Relaxed crystal structures

Ge4Te3Se (P2/c), relaxed in r2SCAN+rVV10:
{"group": "P2/c", "cell": {"a": 7.178, "b": 8.523, "c": 7.197, "beta": 109.95}, "sites": [["Ge", "4g", 0.2473, 0.1483, 0.4917], ["Ge", "4g", 0.2679, 0.3413, 0.0157], ["Te", "2e", 0, 0.3722, 0.25], ["Te", "2e", 0, 0.8774, 0.25], ["Te", "2f", 0.5, 0.6231, 0.25], ["Se", "2f", 0.5, 0.1377, 0.25]]}

FeTeSe (P213), relaxed in r2SCAN+rVV10:
{"group": "P2_13", "cell": {"a": 6.005}, "sites": [["Fe", "4a", 0.0077, 0.0077, 0.0077], ["Te", "4a", 0.372, 0.372, 0.372], ["Se", "4a", 0.6247, 0.6247, 0.6247]]}

As2TeSe2 (P21/c), relaxed in r2SCAN+rVV10:
{"group": "P2_1/n", "cell": {"a": 12.543, "b": 10.029, "c": 4.395, "beta": 90.44}, "sites": [["As", "4e", 0.2709, 0.1961, 0.8831], ["As", "4e", 0.4856, 0.3294, 0.3706], ["Se", "4e", 0.4058, 0.1237, 0.5255], ["Se", "4e", 0.3467, 0.4084, 0.0225], ["Te", "4e", 0.1232, 0.3059, 0.5278]]}

Bi3Te2Se (P-3m1), relaxed in r2SCAN+rVV10:
{"group": "P-3m1", "cell": {"a": 4.346, "c": 24.463}, "sites": [["Bi", "2c", 0, 0, 0.133], ["Bi", "2d", "1/3", "2/3", 0.2818], ["Bi", "2d", "1/3", "2/3", 0.5345], ["Te", "2c", 0, 0, 0.3532], ["Te", "2d", "1/3", "2/3", 0.0623], ["Se", "2d", "1/3", "2/3", 0.7921]]}
